Relaxed point defects in Ga2SiSe (I-42d)

Each is one defect in a periodic cell, named by the atoms that it adds and removes. Nearby atoms may have rearranged, and its site needn't be the most stable one. Unless it was free, the lattice is the bulk crystal's, which may come from another functional.

One Se vacancy (Ga24Se11Si12, charge +2), relaxed in r2SCAN:
47
Lattice="2.8394 -8.5181 -5.7406 2.8394 8.5181 -5.7406 8.5181 -2.8394 5.7406" pbc="T T T"
Si 5.617 -2.858 -8.668
Ga 7.299 -1.79 -7.446
Ga 4.037 1.765 -7.436
Ga 4.282 -4.154 -7.172
Se 5.69 -5.685 -5.742
Si 8.498 -2.829 -5.714
Si 2.829 2.832 -5.718
Ga 12.918 -4.232 -4.353
Ga 9.78 -1.366 -4.357
Ga 4.118 -7.124 -4.349
Ga 7.23 -4.278 -4.303
Ga 4.135 4.275 -4.345
Ga 3.89 -1.645 -4.054
Ga 7.457 1.641 -4.04
Se 5.692 -8.52 -2.909
Si 2.894 -5.681 -2.908
Si 8.519 -5.674 -2.865
Se 11.306 -2.831 -2.933
Se 11.362 2.823 -2.875
Se 5.668 -2.873 -2.825
Si 8.526 -0.051 -2.826
Si 2.836 0.052 -2.837
Se 5.665 2.873 -2.843
Ga 9.947 -10.082 -1.467
Ga 7.112 -6.965 -1.429
Ga 4.223 -4.418 -1.386
Ga 9.919 -4.389 -1.427
Ga 1.418 -1.293 -1.439
Ga 7.086 -1.285 -1.393
Ga 4.287 1.27 -1.402
Ga 9.928 1.298 -1.415
Ga 7.111 4.436 -1.411
Se 8.523 -8.524 -0.016
Si 5.692 -5.678 -0.013
Si 11.364 -5.693 -0.043
Se 2.844 -2.831 -0.002
Se 8.519 -2.844 0.009
Si 5.703 0.014 0.015
Se 8.507 2.852 0.002
Ga 10.073 -7.108 1.417
Ga 6.961 -4.256 1.449
Ga 4.436 -1.416 1.425
Ga 10.057 -1.438 1.431
Ga 6.961 1.432 1.453
Si 5.679 -2.839 2.866
Se 8.526 0 2.859
Si 8.521 -2.833 5.7

One Se vacancy (Ga24Se11Si12, charge -2), relaxed in r2SCAN:
47
Lattice="2.8394 -8.5181 -5.7406 2.8394 8.5181 -5.7406 8.5181 -2.8394 5.7406" pbc="T T T"
Si 5.694 -2.823 -8.682
Si 5.673 2.821 -8.631
Ga 4.288 -3.996 -7.164
Ga 6.622 -1.088 -7.203
Ga 4.687 1.083 -7.197
Si 8.258 -2.572 -5.847
Si 3.044 2.586 -5.832
Se 5.719 -5.585 -5.718
Se 5.681 5.628 -5.739
Si 3.109 -2.542 -5.646
Si 8.273 2.511 -5.629
Ga 4.143 -7.035 -4.359
Ga 12.885 -4.309 -4.394
Ga 9.778 -1.379 -4.381
Ga 4.624 -0.905 -4.33
Ga 6.769 0.872 -4.328
Ga 4.083 4.162 -4.323
Ga 7.294 -4.103 -4.248
Se 11.333 -2.866 -2.988
Se 5.675 -8.479 -2.949
Si 8.5 -0.056 -2.867
Si 2.888 -0.016 -2.856
Se 11.349 2.812 -2.869
Si 8.467 5.675 -2.857
Si 8.528 -5.617 -2.822
Se 5.681 -2.857 -2.755
Se 5.634 2.817 -2.844
Ga 9.959 -10.084 -1.467
Ga 10.037 1.121 -1.471
Ga 6.902 4.531 -1.452
Ga 7.039 -6.926 -1.431
Ga 4.27 -4.525 -1.395
Ga 10.019 -4.39 -1.389
Ga 1.451 -1.299 -1.441
Ga 7.156 -1.346 -1.363
Ga 4.219 1.311 -1.383
Se 8.458 2.836 -0.074
Se 8.607 -8.438 -0.031
Si 0.027 0.005 -0.028
Si 5.694 0.009 -0.008
Se 8.451 -2.95 0.111
Ga 10.265 -6.937 1.438
Ga 10.128 -1.456 1.447
Ga 4.403 -1.414 1.411
Ga 6.922 1.453 1.45
Ga 6.739 -4.453 1.492
Se 8.537 0.041 2.867

One Se vacancy (Ga24Se11Si12, charge -1, atomic moments summing to 0.5 μB), loosely relaxed in r2SCAN:
47
Lattice="2.8394 -8.5181 -5.7406 2.8394 8.5181 -5.7406 8.5181 -2.8394 5.7406" pbc="T T T"
Si 5.647 -2.836 -8.671
Ga 7.01 -1.476 -7.244
Ga 4.323 1.472 -7.216
Ga 4.27 -4.031 -7.135
Si 2.845 2.751 -5.753
Se 5.713 -5.613 -5.704
Si 8.446 -2.74 -5.745
Si 3.093 -2.55 -5.652
Si 8.3 2.549 -5.65
Se 5.677 5.628 -5.745
Ga 12.909 -4.261 -4.38
Ga 4.61 -0.875 -4.427
Ga 6.781 0.93 -4.396
Ga 4.142 -7.081 -4.346
Ga 9.819 -1.359 -4.338
Ga 4.094 4.21 -4.309
Ga 7.275 -4.17 -4.215
Se 5.706 -8.506 -2.928
Si 2.865 -5.682 -2.901
Se 11.332 -2.841 -2.946
Si 2.895 -0.01 -2.892
Si 8.465 -0.034 -2.9
Se 5.626 2.819 -2.868
Se 11.344 2.807 -2.875
Si 8.487 5.666 -2.865
Si 8.53 -5.651 -2.805
Se 5.677 -2.84 -2.8
Ga 9.953 -10.088 -1.456
Ga 1.465 -1.315 -1.477
Ga 9.916 1.219 -1.474
Ga 6.996 4.446 -1.458
Ga 7.07 -6.945 -1.397
Ga 4.289 -4.493 -1.406
Ga 9.995 -4.399 -1.377
Ga 7.144 -1.339 -1.391
Ga 4.22 1.303 -1.4
Si 0.05 -0.002 -0.053
Se 8.618 -8.457 -0.003
Si 5.689 0.002 -0.022
Se 8.468 2.845 -0.031
Se 8.44 -2.941 0.086
Ga 10.25 -6.936 1.441
Ga 4.419 -1.437 1.401
Ga 6.768 -4.435 1.476
Ga 10.062 -1.459 1.468
Ga 6.908 1.429 1.457
Se 8.523 0.035 2.886

One Si vacancy (Ga24Se12Si11, charge -4), loosely relaxed in r2SCAN:
47
Lattice="2.8394 -8.5181 -5.7406 2.8394 8.5181 -5.7406 8.5181 -2.8394 5.7406" pbc="T T T"
Si 5.696 -2.665 -8.776
Ga 4.262 -3.961 -7.338
Ga 7.152 -1.591 -7.218
Ga 4.232 1.591 -7.245
Se 5.617 -5.592 -5.836
Si 2.872 2.875 -5.761
Si 8.526 -2.864 -5.732
Se 11.352 -0.105 -5.714
Se 5.637 -0.019 -5.731
Ga 3.704 -7.438 -4.801
Ga 13.403 -3.889 -4.765
Ga 7.213 -4.31 -4.349
Ga 3.973 -1.402 -4.254
Ga 9.764 -1.435 -4.261
Ga 7.225 1.409 -4.315
Ga 4.156 4.339 -4.343
Si 2.869 -5.817 -3.037
Si 8.505 -5.689 -2.86
Se 5.633 -2.851 -2.886
Si 8.471 -0.013 -2.858
Se 5.671 2.836 -2.867
Se 11.345 2.789 -2.92
Se 5.731 -8.532 -2.836
Se 11.291 -2.828 -2.835
Si 2.706 -0.008 -2.749
Ga 4.213 -4.518 -1.501
Ga 9.926 1.277 -1.464
Ga 7.142 -7.051 -1.398
Ga 9.886 -4.34 -1.426
Ga 7.032 -1.246 -1.408
Ga 4.186 1.297 -1.408
Ga 7.157 4.399 -1.423
Ga 10.372 -10.546 -0.989
Ga 1.153 -0.924 -0.984
Si 5.687 -5.715 -0.03
Si 11.312 -5.678 -0.034
Se 2.961 -2.839 0.038
Se 8.462 -2.8 0.04
Si 5.644 0.045 0.046
Se 8.579 2.866 -0.018
Ga 10.031 -7.162 1.407
Ga 7.016 1.48 1.403
Ga 6.895 -4.323 1.495
Ga 10.118 -1.343 1.481
Ga 4.534 -1.439 1.593
Se 8.523 0.078 2.814
Si 5.86 -2.836 3.036

One Si vacancy (Ga24Se12Si11, charge +2), relaxed in r2SCAN:
47
Lattice="2.8394 -8.5181 -5.7406 2.8394 8.5181 -5.7406 8.5181 -2.8394 5.7406" pbc="T T T"
Si 5.788 -2.866 -8.671
Si 5.563 2.86 -8.551
Ga 4.242 -3.982 -7.205
Ga 4.209 1.442 -7.166
Ga 7.061 -1.565 -7.132
Se 5.69 -5.605 -5.772
Si 8.535 -2.84 -5.763
Se 5.615 -0.041 -5.668
Se 11.354 0.025 -5.7
Si 2.844 2.781 -5.736
Si 8.496 2.827 -5.724
Se 5.638 5.67 -5.711
Ga 13.365 -4.423 -4.764
Ga 7.237 -4.181 -4.276
Ga 9.858 -1.541 -4.268
Ga 7.279 1.325 -4.32
Ga 4.187 4.135 -4.284
Ga 3.957 -1.416 -4.129
Ga 4.456 -6.716 -3.991
Se 11.552 -2.93 -3.052
Se 5.705 -8.513 -2.884
Si 8.537 -5.62 -2.9
Si 8.554 -0.101 -2.9
Se 5.704 2.724 -2.871
Si 8.476 5.576 -2.919
Se 5.629 -2.838 -2.837
Se 11.322 2.801 -2.844
Si 2.593 -0.01 -2.651
Ga 9.565 -9.71 -1.789
Ga 10.007 -4.36 -1.516
Ga 9.936 1.175 -1.464
Ga 7.132 -6.88 -1.441
Ga 4.241 -4.397 -1.407
Ga 7.117 -1.299 -1.436
Ga 4.233 1.215 -1.419
Ga 7.055 4.336 -1.439
Ga 1.049 -1.254 -1.124
Se 8.58 2.823 -0.094
Si 11.354 -5.601 -0.001
Se 8.534 -2.85 -0.011
Si 5.72 0.008 -0.023
Ga 10.114 -7.026 1.428
Ga 7.011 -4.289 1.398
Ga 4.436 -1.433 1.364
Ga 6.946 1.512 1.369
Ga 10.07 -1.452 1.46
Se 8.505 0.091 2.856

One Si vacancy (Ga24Se12Si11, charge -2), relaxed in r2SCAN:
47
Lattice="2.8394 -8.5181 -5.7406 2.8394 8.5181 -5.7406 8.5181 -2.8394 5.7406" pbc="T T T"
Si 5.766 -2.852 -8.693
Ga 4.282 -3.975 -7.193
Ga 7.118 -1.576 -7.182
Ga 4.277 1.522 -7.211
Si 8.565 -2.836 -5.755
Si 2.87 2.812 -5.76
Si 8.526 2.753 -5.788
Se 5.691 5.622 -5.751
Se 5.731 -5.542 -5.747
Se 5.582 -0.072 -5.664
Ga 13.408 -4.365 -4.777
Ga 4.178 -7.152 -4.424
Ga 7.267 1.306 -4.352
Ga 7.238 -4.172 -4.285
Ga 9.895 -1.494 -4.305
Ga 4.233 4.196 -4.328
Ga 3.766 -1.439 -4.001
Se 11.515 -2.916 -2.989
Se 5.746 -8.548 -2.887
Si 2.868 -5.751 -2.942
Si 8.523 -5.631 -2.891
Si 8.551 -0.101 -2.902
Se 5.714 2.734 -2.863
Se 5.6 -2.823 -2.819
Si 2.407 0.015 -2.496
Ga 7.152 -7.002 -1.462
Ga 9.978 -4.361 -1.473
Ga 9.997 1.214 -1.539
Ga 7.131 4.389 -1.469
Ga 4.209 -4.476 -1.41
Ga 7.1 -1.275 -1.419
Ga 4.17 1.247 -1.426
Ga 0.63 -0.012 -0.575
Se 8.592 -8.631 -0.087
Se 8.582 2.82 -0.099
Si 11.306 -5.66 0.036
Se 8.514 -2.848 0.018
Si 5.654 0.008 -0.01
Ga 10.024 -7.166 1.413
Ga 6.959 -4.399 1.436
Ga 4.429 -1.531 1.377
Ga 6.939 1.506 1.353
Ga 10.114 -1.386 1.494
Se 8.535 -5.75 2.812
Si 5.727 -2.892 2.824
Se 8.51 0.164 2.784
Ga 7.288 -1.641 4.154

One Si vacancy (Ga24Se12Si11, charge -3, atomic moments summing to 0.5 μB), loosely relaxed in r2SCAN:
47
Lattice="2.8394 -8.5181 -5.7406 2.8394 8.5181 -5.7406 8.5181 -2.8394 5.7406" pbc="T T T"
Si 5.712 -2.632 -8.795
Ga 4.24 -3.911 -7.359
Ga 7.16 -1.574 -7.226
Ga 4.219 1.576 -7.244
Se 5.633 -5.542 -5.86
Si 8.522 2.798 -5.766
Si 2.868 2.872 -5.756
Si 8.521 -2.857 -5.733
Se 11.343 -0.091 -5.715
Se 5.628 -0.02 -5.734
Ga 13.415 -4.023 -4.928
Ga 3.793 -7.333 -4.84
Ga 4.161 4.341 -4.353
Ga 7.208 -4.279 -4.326
Ga 9.76 -1.438 -4.26
Ga 7.208 1.407 -4.316
Ga 3.953 -1.408 -4.24
Si 2.866 -5.832 -3.033
Se 5.728 -8.526 -2.855
Si 8.502 -5.685 -2.861
Se 5.619 -2.842 -2.873
Si 8.453 -0.026 -2.867
Se 5.661 2.849 -2.872
Se 11.364 2.776 -2.921
Se 11.291 -2.828 -2.845
Si 2.69 -0.006 -2.724
Ga 4.235 -4.535 -1.515
Ga 9.936 1.247 -1.496
Ga 7.119 -7.04 -1.42
Ga 9.88 -4.325 -1.432
Ga 7.037 -1.253 -1.395
Ga 4.195 1.304 -1.4
Ga 7.15 4.398 -1.418
Ga 10.194 -10.522 -0.89
Ga 1.253 -0.986 -0.911
Si 11.29 -5.67 -0.032
Se 8.571 2.829 -0.048
Se 3 -2.846 0.065
Se 8.475 -2.798 0.06
Si 5.647 0.042 0.053
Ga 10.038 -7.171 1.408
Ga 7.015 1.465 1.424
Ga 6.927 -4.338 1.49
Ga 10.112 -1.332 1.503
Ga 4.551 -1.427 1.608
Se 8.524 0.081 2.861
Si 5.87 -2.858 3.03

One Si vacancy (Ga24Se12Si11, charge +1, atomic moments summing to 0.5 μB), loosely relaxed in r2SCAN:
47
Lattice="2.8394 -8.5181 -5.7406 2.8394 8.5181 -5.7406 8.5181 -2.8394 5.7406" pbc="T T T"
Si 5.821 -2.784 -8.668
Si 5.575 2.803 -8.576
Ga 4.271 -3.963 -7.212
Ga 7.138 -1.558 -7.115
Ga 4.17 1.502 -7.146
Se 5.546 -5.681 -5.747
Si 8.512 -2.872 -5.697
Se 5.623 -0.022 -5.672
Se 11.329 -0.009 -5.703
Si 2.835 2.835 -5.694
Si 8.508 2.808 -5.739
Se 5.721 5.638 -5.723
Ga 2.471 7.181 -4.834
Ga 3.905 -7.303 -4.275
Ga 7.163 -4.28 -4.314
Ga 7.258 1.345 -4.31
Ga 4.201 4.183 -4.263
Ga 9.81 -1.548 -4.188
Ga 3.991 -1.413 -4.184
Se 5.692 -8.535 -2.873
Si 8.52 -5.63 -2.894
Se 11.461 -2.893 -2.92
Se 5.638 -2.836 -2.852
Si 8.534 -0.046 -2.859
Se 11.329 2.771 -2.889
Si 8.493 5.577 -2.903
Se 5.712 2.765 -2.836
Si 2.664 -0.001 -2.698
Ga 9.583 -9.709 -1.779
Ga 7.108 -6.924 -1.475
Ga 4.28 -4.464 -1.484
Ga 9.951 -4.344 -1.481
Ga 7.083 -1.263 -1.424
Ga 9.91 1.237 -1.406
Ga 4.188 1.285 -1.377
Ga 7.093 4.366 -1.376
Ga 1.217 -1.364 -1.261
Si 11.332 -5.614 -0.01
Se 8.51 -2.818 0.014
Si 5.709 0.069 -0.006
Se 8.694 2.954 -0.026
Ga 10.119 -7.082 1.415
Ga 6.998 -4.293 1.389
Ga 4.452 -1.388 1.413
Ga 6.998 1.58 1.35
Ga 10.069 -1.426 1.476
Se 8.509 0.109 2.861

One Si vacancy (Ga24Se12Si11, charge -1, atomic moments summing to 0.6 μB), loosely relaxed in r2SCAN:
47
Lattice="2.8394 -8.5181 -5.7406 2.8394 8.5181 -5.7406 8.5181 -2.8394 5.7406" pbc="T T T"
Si 5.786 -2.831 -8.694
Ga 4.272 -3.987 -7.212
Ga 7.106 -1.555 -7.158
Ga 4.293 1.507 -7.208
Se 5.719 -5.543 -5.754
Si 8.544 -2.849 -5.755
Si 8.533 2.742 -5.775
Si 2.873 2.808 -5.775
Se 5.567 -0.075 -5.639
Ga 13.242 -4.282 -4.672
Ga 4.222 -7.186 -4.391
Ga 4.223 4.218 -4.367
Ga 7.237 -4.187 -4.281
Ga 9.877 -1.484 -4.33
Ga 7.261 1.31 -4.345
Ga 3.781 -1.463 -4.005
Se 11.493 -2.915 -3.001
Se 5.761 -8.564 -2.868
Si 2.885 -5.766 -2.933
Si 8.522 -5.637 -2.883
Si 8.563 -0.085 -2.905
Se 5.694 2.752 -2.896
Si 8.525 5.579 -2.94
Se 5.624 -2.823 -2.83
Si 2.457 0.058 -2.527
Ga 7.161 -7.011 -1.458
Ga 9.964 -4.374 -1.461
Ga 10.003 1.227 -1.535
Ga 7.087 4.37 -1.476
Ga 4.244 -4.471 -1.427
Ga 7.113 -1.268 -1.427
Ga 4.193 1.288 -1.409
Ga 0.705 -0.029 -0.595
Se 8.601 -8.633 -0.062
Se 8.568 2.829 -0.102
Si 11.32 -5.666 0.024
Se 2.853 -2.866 -0.03
Se 8.518 -2.84 0.012
Si 5.677 0.02 -0.021
Ga 10.065 -7.172 1.413
Ga 6.98 -4.406 1.427
Ga 4.446 -1.507 1.365
Ga 6.939 1.498 1.375
Ga 10.102 -1.377 1.473
Se 8.549 -5.749 2.816
Se 8.509 0.116 2.819
Ga 7.201 -1.687 4.151

One Ga vacancy (Ga23Se12Si12, charge -3), loosely relaxed in r2SCAN:
47
Lattice="2.8394 -8.5181 -5.7406 2.8394 8.5181 -5.7406 8.5181 -2.8394 5.7406" pbc="T T T"
Si 5.675 -2.789 -8.645
Se 8.47 0.001 -8.626
Ga 4.322 1.669 -7.294
Ga 4.31 -4.086 -7.177
Ga 7.16 -1.568 -7.213
Se 5.651 -5.666 -5.774
Se 11.337 -0.029 -5.76
Si 2.882 2.858 -5.775
Si 8.516 -2.851 -5.733
Se 5.659 -0.014 -5.743
Si 3.037 -8.061 -5.336
Ga 7.214 -4.316 -4.378
Ga 13.034 -4.093 -4.352
Ga 4.134 4.343 -4.353
Ga 4.058 -1.432 -4.276
Ga 9.779 -1.423 -4.308
Ga 7.245 1.401 -4.329
Si 2.988 -6.062 -3.247
Si 8.468 -5.72 -2.876
Se 5.64 -2.893 -2.895
Si 8.489 -0.024 -2.859
Se 5.685 2.865 -2.896
Se 11.298 -2.85 -2.841
Si 2.801 -0.009 -2.799
Ga 4.099 -4.638 -1.615
Ga 7.032 -7.051 -1.469
Ga 9.952 1.274 -1.469
Ga 9.897 -4.455 -1.431
Ga 7.031 -1.287 -1.433
Ga 4.22 1.339 -1.406
Ga 7.122 4.419 -1.428
Ga 10.036 -10.223 -1.297
Ga 1.305 -1.061 -1.17
Si 5.633 -5.697 -0.071
Si 11.331 -5.717 0.011
Se 2.879 -2.786 0.01
Se 8.505 -2.84 0.006
Si 5.632 0.003 0.022
Se 8.552 2.855 -0.004
Ga 6.908 -4.321 1.421
Ga 6.964 1.419 1.427
Ga 10.128 -7.217 1.49
Ga 10.138 -1.395 1.452
Ga 4.397 -1.399 1.558
Se 8.502 -5.681 2.846
Si 5.749 -2.853 2.905
Se 8.526 0.015 2.866

One Ga vacancy (Ga23Se12Si12, charge -2, atomic moments summing to 0.5 μB), loosely relaxed in r2SCAN:
47
Lattice="2.8394 -8.5181 -5.7406 2.8394 8.5181 -5.7406 8.5181 -2.8394 5.7406" pbc="T T T"
Si 5.71 2.398 -9.015
Si 5.677 -2.796 -8.637
Se 8.469 -0.022 -8.638
Ga 4.289 1.571 -7.265
Ga 4.322 -4.099 -7.172
Ga 7.166 -1.582 -7.214
Se 5.65 -5.678 -5.77
Se 11.299 -0.007 -5.759
Si 2.89 2.855 -5.78
Si 8.519 -2.86 -5.733
Se 5.655 -0.037 -5.736
Si 2.932 -8.03 -5.3
Ga 7.22 -4.325 -4.383
Ga 4.129 4.339 -4.355
Ga 12.986 -4.106 -4.289
Ga 4.047 -1.445 -4.267
Ga 9.75 -1.421 -4.3
Ga 7.233 1.407 -4.331
Si 8.466 -5.724 -2.88
Se 5.65 -2.894 -2.906
Si 8.489 -0.001 -2.855
Se 5.698 2.886 -2.903
Se 11.263 -2.869 -2.824
Si 2.831 0.026 -2.802
Ga 4.193 -4.696 -1.711
Ga 7.02 -7.053 -1.498
Ga 9.97 1.293 -1.47
Ga 9.876 -4.469 -1.416
Ga 7.044 -1.282 -1.427
Ga 4.253 1.369 -1.414
Ga 7.137 4.426 -1.427
Ga 9.995 -10.139 -1.314
Ga 1.426 -0.975 -1.093
Si 5.647 -5.708 -0.071
Si 11.338 -5.722 0.004
Se 2.875 -2.819 -0.023
Se 8.508 -2.84 0.009
Si 5.643 0.014 0.011
Se 8.572 2.87 0.006
Ga 10.097 -7.205 1.441
Ga 6.938 -4.32 1.424
Ga 10.133 -1.393 1.446
Ga 6.969 1.42 1.431
Ga 4.409 -1.406 1.524
Se 8.555 -5.641 2.907
Si 5.762 -2.854 2.894
Se 8.532 0.019 2.872

One interstitial Se atom (Ga24Se13Si12, charge -2), loosely relaxed in r2SCAN:
49
Lattice="2.8394 -8.5181 -5.7406 2.8394 8.5181 -5.7406 8.5181 -2.8394 5.7406" pbc="T T T"
Si 5.762 -2.877 -8.637
Si 5.457 2.968 -8.565
Se 8.557 0.079 -8.452
Ga 4.303 -4.074 -7.201
Ga 7.135 -1.579 -7.161
Ga 4.185 1.506 -7.14
Se 11.46 -0.306 -5.878
Si 8.192 2.978 -5.912
Si 2.887 -2.84 -5.763
Se 5.703 -5.619 -5.657
Si 8.542 -2.841 -5.678
Se 5.683 -0.021 -5.703
Si 2.842 2.69 -5.585
Si 3.086 -8.302 -5.493
Se 5.731 5.666 -5.463
Ga 13.232 -4.503 -4.679
Ga 4.119 -1.446 -4.279
Ga 7.303 1.477 -4.299
Ga 7.288 -4.256 -4.212
Ga 9.872 -1.456 -4.247
Ga 4.152 4.12 -4.198
Ga 4.179 -6.864 -4.025
Se 11.394 -2.888 -2.857
Si 8.598 0.049 -2.868
Se 5.645 -2.825 -2.822
Si 2.853 -0.102 -2.762
Si 8.619 5.562 -2.767
Si 8.464 -5.678 -2.685
Se 5.707 2.754 -2.736
Ga 3.977 -4.238 -1.491
Ga 9.985 -4.364 -1.422
Ga 7.103 -1.181 -1.43
Se 10.915 3.309 -1.413
Ga 4.231 1.218 -1.313
Ga 7.131 4.332 -1.319
Ga 9.879 1.15 -1.169
Ga 7.176 -6.782 -1.023
Ga 1.64 -1.192 -1.043
Se 8.511 -2.768 -0.021
Si 5.636 -0.069 0.127
Se 8.305 2.692 0.242
Ga 6.733 -4.127 1.149
Ga 10.056 -7.215 1.195
Se 7.902 -6.223 1.424
Ga 10.071 -1.521 1.584
Ga 6.795 1.352 1.638
Ga 4.439 -1.431 1.7
Se 8.529 -0.036 2.94
Ga 7.31 -1.784 4.344

One interstitial Se atom (Ga24Se13Si12, charge -1, atomic moments summing to 0.6 μB), loosely relaxed in r2SCAN:
49
Lattice="2.8394 -8.5181 -5.7406 2.8394 8.5181 -5.7406 8.5181 -2.8394 5.7406" pbc="T T T"
Si 5.804 0.016 -11.286
Si 5.45 2.93 -8.613
Si 5.739 -2.857 -8.546
Se 8.5 0.028 -8.518
Ga 4.318 -4.123 -7.137
Ga 7.126 -1.576 -7.088
Ga 4.224 1.55 -7.085
Se 11.409 -0.267 -5.907
Si 2.897 -2.848 -5.74
Si 8.558 -2.839 -5.651
Se 5.685 -0.002 -5.658
Se 5.678 -5.68 -5.638
Si 2.86 2.729 -5.54
Se 5.786 5.606 -5.518
Ga 7.299 1.503 -4.267
Ga 7.278 -4.275 -4.224
Ga 12.965 -4.291 -4.23
Ga 4.11 -1.448 -4.247
Ga 9.84 -1.4 -4.235
Ga 4.149 4.201 -4.188
Ga 4.077 -6.984 -4.119
Se 11.367 -2.854 -2.801
Se 5.677 -2.829 -2.834
Si 8.621 0.113 -2.816
Si 8.611 5.578 -2.835
Si 8.473 -5.702 -2.724
Si 2.866 -0.087 -2.73
Se 5.707 2.811 -2.73
Se 11.004 3.318 -1.743
Ga 4.062 -4.34 -1.567
Ga 9.955 -4.42 -1.383
Ga 7.13 -1.179 -1.429
Ga 7.089 -6.957 -1.257
Ga 4.265 1.242 -1.322
Ga 7.157 4.387 -1.333
Ga 1.675 -1.269 -1.051
Ga 9.921 1.23 -1.103
Si 5.436 -5.625 -0.203
Se 8.54 -2.774 -0.026
Si 5.68 -0.035 0.108
Se 8.414 2.796 0.263
Ga 6.731 -4.106 1.06
Ga 10.029 -7.202 1.19
Se 7.884 -6.206 1.559
Ga 10.088 -1.516 1.605
Ga 4.454 -1.414 1.64
Ga 6.871 1.38 1.604
Se 8.545 -0.041 2.957
Ga 7.274 -1.783 4.312

One interstitial Si atom (Ga24Se12Si13, charge +4), loosely relaxed in r2SCAN:
49
Lattice="2.8394 -8.5181 -5.7406 2.8394 8.5181 -5.7406 8.5181 -2.8394 5.7406" pbc="T T T"
Si 5.759 -2.92 -8.62
Se 8.478 0.012 -8.612
Ga 4.284 1.514 -7.255
Ga 7.093 -1.427 -7.102
Ga 4.315 -4.16 -7.044
Se 5.688 -5.722 -5.695
Si 8.45 -2.857 -5.743
Si 2.844 -2.816 -5.744
Se 11.343 0.006 -5.719
Se 5.632 0.051 -5.719
Si 2.821 2.927 -5.693
Ga 9.773 -1.421 -4.353
Ga 7.214 -4.275 -4.288
Ga 12.945 -4.129 -4.318
Ga 4.143 -1.467 -4.289
Ga 7.298 1.433 -4.306
Ga 4.347 4.235 -4.309
Ga 4.081 -7.067 -4.246
Si 8.483 -5.676 -2.853
Se 5.678 -2.86 -2.876
Se 11.324 -2.85 -2.865
Si 2.873 -0.056 -2.859
Si 8.497 -0.066 -2.882
Si 2.823 -5.595 -2.847
Se 5.705 2.78 -2.845
Ga 9.937 1.318 -1.597
Ga 6.983 4.507 -1.551
Ga 9.934 -4.445 -1.452
Ga 7.079 -6.966 -1.422
Ga 4.288 -4.4 -1.408
Ga 1.433 -1.313 -1.445
Ga 7.094 -1.325 -1.438
Ga 4.238 1.243 -1.416
Ga 9.806 -10.177 -1.282
Si 5.7 -5.67 0
Se 8.524 -2.875 -0.046
Se 2.884 -2.819 -0.009
Si 5.659 -0.06 -0.038
Si 0.096 0.035 -0.02
Se 8.537 2.843 -0.002
Ga 10.077 -7.088 1.415
Ga 6.968 -4.253 1.415
Ga 10.098 -1.59 1.394
Ga 6.784 1.408 1.412
Ga 4.375 -1.396 1.466
Si 10.042 1.453 1.457
Se 8.538 -5.652 2.842
Si 5.705 -2.826 2.837
Se 8.55 0.011 2.789

One interstitial Si atom (Ga24Se12Si13, charge -2), loosely relaxed in r2SCAN:
49
Lattice="2.8394 -8.5181 -5.7406 2.8394 8.5181 -5.7406 8.5181 -2.8394 5.7406" pbc="T T T"
Si 5.632 -2.851 -8.672
Si 5.635 2.839 -8.608
Ga 7.523 -1.987 -7.619
Ga 4.332 1.456 -7.179
Ga 4.245 -4.042 -7.14
Se 11.305 0.02 -5.769
Se 5.621 5.676 -5.759
Se 5.629 -5.652 -5.737
Si 8.683 -2.987 -5.731
Si 14.087 -2.81 -5.705
Se 7.206 -0.697 -5.703
Si 8.423 2.85 -5.699
Si 5.257 0.391 -5.324
Ga 3.987 4.223 -4.368
Ga 4.064 -7.076 -4.325
Ga 7.237 -4.263 -4.328
Ga 4.007 -1.315 -4.281
Ga 9.652 -1.324 -4.317
Ga 12.859 -4.181 -4.212
Ga 6.949 1.642 -4.182
Se 5.745 -8.536 -3.087
Se 5.646 -2.802 -2.922
Si 8.448 0.19 -2.914
Se 11.335 2.84 -2.867
Si 8.45 -5.688 -2.849
Se 11.283 -2.811 -2.845
Si 2.711 -0.016 -2.783
Se 5.555 3.067 -2.682
Ga 9.897 -10.063 -1.465
Ga 4.258 -4.39 -1.473
Ga 7.13 -1.217 -1.523
Ga 6.989 -6.953 -1.416
Ga 9.909 -4.416 -1.439
Ga 1.305 -1.252 -1.356
Ga 9.938 1.222 -1.394
Ga 4.216 1.289 -1.449
Ga 7.295 4.346 -1.334
Si 11.384 -0.081 -0.089
Si 5.701 0.008 -0.077
Si 11.32 -5.638 0.033
Se 8.492 -2.817 -0.038
Se 8.607 2.75 0.078
Ga 4.455 -1.449 1.317
Ga 10.072 -7.102 1.414
Ga 6.942 -4.264 1.395
Ga 10.089 -1.416 1.426
Ga 6.894 1.417 1.444
Si 5.683 -2.842 2.827
Se 8.5 0.03 2.874

One interstitial Si atom (Ga24Se12Si13, charge -4), loosely relaxed in r2SCAN:
49
Lattice="2.8394 -8.5181 -5.7406 2.8394 8.5181 -5.7406 8.5181 -2.8394 5.7406" pbc="T T T"
Ga 6.687 -1.803 -7.478
Ga 4.491 1.455 -7.367
Ga 4.531 -3.94 -6.762
Si 3.085 2.581 -5.97
Si 8.365 -2.726 -5.877
Se 5.755 0.014 -5.692
Se 5.89 -5.666 -5.607
Si 2.966 -2.645 -5.566
Se 11.288 -0.015 -5.618
Si 2.9 8.403 -5.625
Ga 4.115 4.106 -4.489
Ga 4.245 -7.11 -4.354
Ga 9.613 -1.355 -4.365
Ga 12.872 -4.382 -4.329
Ga 7.327 1.426 -4.276
Ga 7.465 -4.195 -4.224
Ga 4.135 -1.184 -4.16
Si 2.232 4.976 -3.315
Si 2.977 -5.666 -2.986
Se 11.396 -2.87 -2.971
Se 5.757 -8.502 -2.871
Si 8.695 -5.723 -2.916
Se 5.696 -2.817 -2.873
Se 5.714 2.948 -2.943
Si 8.535 0.012 -2.783
Si 2.753 0.145 -2.825
Se 11.058 -8.136 -1.779
Ga 7.053 4.728 -1.566
Ga 7.198 -6.929 -1.481
Ga 10.098 -4.473 -1.472
Ga 1.408 -1.283 -1.46
Ga 4.266 1.382 -1.541
Ga 4.309 -4.419 -1.429
Ga 7.084 -1.273 -1.439
Ga 9.942 -10.194 -1.237
Ga 9.713 0.97 -0.941
Se 8.424 3.143 -0.337
Se 8.563 -2.904 -0.111
Si 5.678 0.127 -0.15
Si 5.765 -5.671 -0.002
Se 2.884 -2.818 0.01
Ga 7.054 1.597 1.135
Ga 10.15 -1.464 1.25
Ga 10.148 -7.041 1.426
Ga 7.029 -4.237 1.449
Ga 4.513 -1.222 1.38
Si 9.092 0.572 1.704
Si 5.774 -2.678 2.775
Se 8.536 -5.688 2.874
